Relaxed surfaces of TaNiB (P-62m)

Miller indices refer to the conventional cell with roughly a = 6.0 Å, c = 3.2 Å. A slab's termination, or an adsorbate's site, needn't be the most stable one. Unless it was free, the lattice is the bulk crystal's, which may come from another functional.

A (20-21) slab (18 B, 18 Ni and 18 Ta atoms), relaxed in r2SCAN with the first 20 atoms held:
54
Lattice="5.8714 0 0 2.9357 8.3048 0 0 0 26.3172" pbc="T T F"
Ni 1.455 1.298 10.827
B 2.936 4.931 11.497
Ta 4.14 7.028 11.47
Ni 5.144 0.526 11.823
Ta 3.464 2.596 11.832
B 5.871 2.596 11.832
Ni 5.144 4.665 11.84
B 2.936 0.26 12.167
Ta 7.075 6.468 12.193
Ni 1.455 3.894 12.837
Ta 1.204 1.319 13.48
B 2.936 7.527 13.507
Ni 5.144 3.122 13.833
Ta 3.464 5.192 13.842
B 5.871 5.192 13.842
Ni 5.144 7.261 13.85
Ta 4.14 0.759 14.203
B 2.936 2.856 14.177
Ni 7.327 6.489 14.847
Ta 7.075 3.915 15.491
Ta 4.06 1.887 7.561
B 5.934 8.092 7.572
Ni 2.149 3.704 7.891
Ta 6.373 5.672 7.909
Ni 8.006 7.798 7.915
B 2.795 5.726 7.951
Ta 1.259 1.269 8.159
B 5.895 3.294 8.156
Ni 4.329 7.005 8.643
Ta 4.158 4.424 9.342
B 2.931 2.343 9.513
B 0.024 0.029 9.799
Ta 3.444 0.006 9.859
Ni 5.146 2.067 9.867
Ni 2.233 6.3 9.885
Ta 7.069 3.881 10.204
B 5.884 5.967 10.153
B 5.905 1.819 15.519
Ni 2.258 1.521 15.839
Ni 5.141 5.713 15.833
Ta 3.454 7.788 15.814
B 5.897 7.779 15.893
Ta 4.159 3.355 16.204
B 2.939 5.445 16.163
Ni 4.365 0.814 17.114
Ta 7.147 6.514 17.512
B 5.936 4.461 17.629
Ta 6.424 2.081 17.784
Ni 2.174 4.098 17.808
Ni 5.097 8.288 17.781
B 2.861 2.062 17.86
Ta 4.075 5.88 18.138
B 3.028 7.966 18.1
Ni 4.349 3.238 18.584

A (10-12) slab (21 B, 21 Ni and 21 Ta atoms), relaxed in r2SCAN:
63
Lattice="5.8714 0 0 0 10.6863 0 0 0 25.5542" pbc="T T F"
Ta 1.236 1.994 7.69
B 0.01 7.025 7.777
Ni 2.106 6.566 7.873
Ta 3.523 0.044 8.212
B 5.865 0.166 8.233
Ni 4.443 5.453 8.151
Ni 2.227 4.128 8.546
B 0.049 3.669 8.665
Ta 1.081 8.801 8.676
Ta 4.125 7.877 8.958
B 2.947 2.06 9.145
Ni 5.107 1.784 9.277
Ta 0.567 5.805 9.628
B 3.027 5.859 9.568
Ni 1.455 0.51 9.754
B 2.906 9.591 10.149
Ni 5.121 10.001 10.078
Ta 4.146 3.867 10.251
Ta 1.218 2.998 10.626
B 5.851 7.979 10.684
Ni 2.174 7.576 10.779
B 5.841 1.017 11.225
Ni 4.399 6.369 11.166
Ta 3.464 1.012 11.25
Ni 2.216 5.16 11.569
B 5.858 4.747 11.729
Ta 1.202 9.695 11.868
Ta 4.129 8.832 12.146
B 2.955 3.141 12.252
Ni 5.143 2.724 12.358
Ni 1.451 1.513 12.777
Ta 0.542 6.856 12.777
B 2.981 6.856 12.777
Ni 5.143 0.302 13.196
B 2.955 10.571 13.302
Ta 4.129 4.88 13.408
Ta 1.202 4.017 13.686
B 5.858 8.965 13.826
Ni 2.216 8.552 13.985
Ta 3.464 2.014 14.304
B 5.841 2.009 14.33
Ni 4.399 7.344 14.388
Ni 2.174 6.136 14.775
Ta 1.218 0.028 14.929
B 5.851 5.734 14.871
Ta 4.146 9.845 15.304
B 2.906 4.121 15.405
Ni 5.121 3.711 15.476
Ni 1.455 2.516 15.8
Ta 0.567 7.907 15.926
B 3.027 7.854 15.987
Ni 5.107 1.242 16.277
B 2.947 0.966 16.409
Ta 4.125 5.835 16.596
Ta 1.081 4.912 16.878
B 0.049 10.043 16.89
Ni 2.227 9.585 17.008
B 5.865 2.86 17.321
Ta 3.523 2.982 17.343
Ni 4.443 8.259 17.404
Ni 2.106 7.146 17.681
B 0.01 6.687 17.777
Ta 1.236 1.032 17.864

A (0001) slab (12 B, 12 Ni and 12 Ta atoms), relaxed in r2SCAN with the first 18 atoms held:
36
Lattice="5.8714 0 0 -2.9357 5.0847 0 0 0 26.3909" pbc="T T F"
B 0 0 10.733
Ta 3.464 0 10.733
Ta 1.204 2.085 10.733
Ta -1.732 3 10.733
Ni 1.455 0 12.375
Ni -0.728 1.26 12.375
B 2.936 1.695 12.375
B 0 3.39 12.375
Ni 2.208 3.825 12.375
B 0 0 14.016
Ta 3.464 0 14.016
Ta 1.204 2.085 14.016
Ta -1.732 3 14.016
Ni 1.455 0 15.658
Ni -0.728 1.26 15.658
B 2.936 1.695 15.658
B 0 3.39 15.658
Ni 2.208 3.825 15.658
B 0 0 7.527
Ta 3.538 0 7.487
Ta 1.166 2.02 7.487
Ta -1.769 3.064 7.487
Ni 1.481 0 9.076
Ni -0.74 1.282 9.076
B 2.936 1.695 9.062
B 0 3.39 9.062
Ni 2.195 3.802 9.076
Ta 3.497 0 17.325
Ta 1.187 2.056 17.325
Ta -1.749 3.029 17.325
B 0 0 17.457
B 2.936 1.695 18.753
B 0 3.39 18.753
Ni 1.493 0 18.863
Ni -0.747 1.293 18.863
Ni 2.189 3.792 18.863
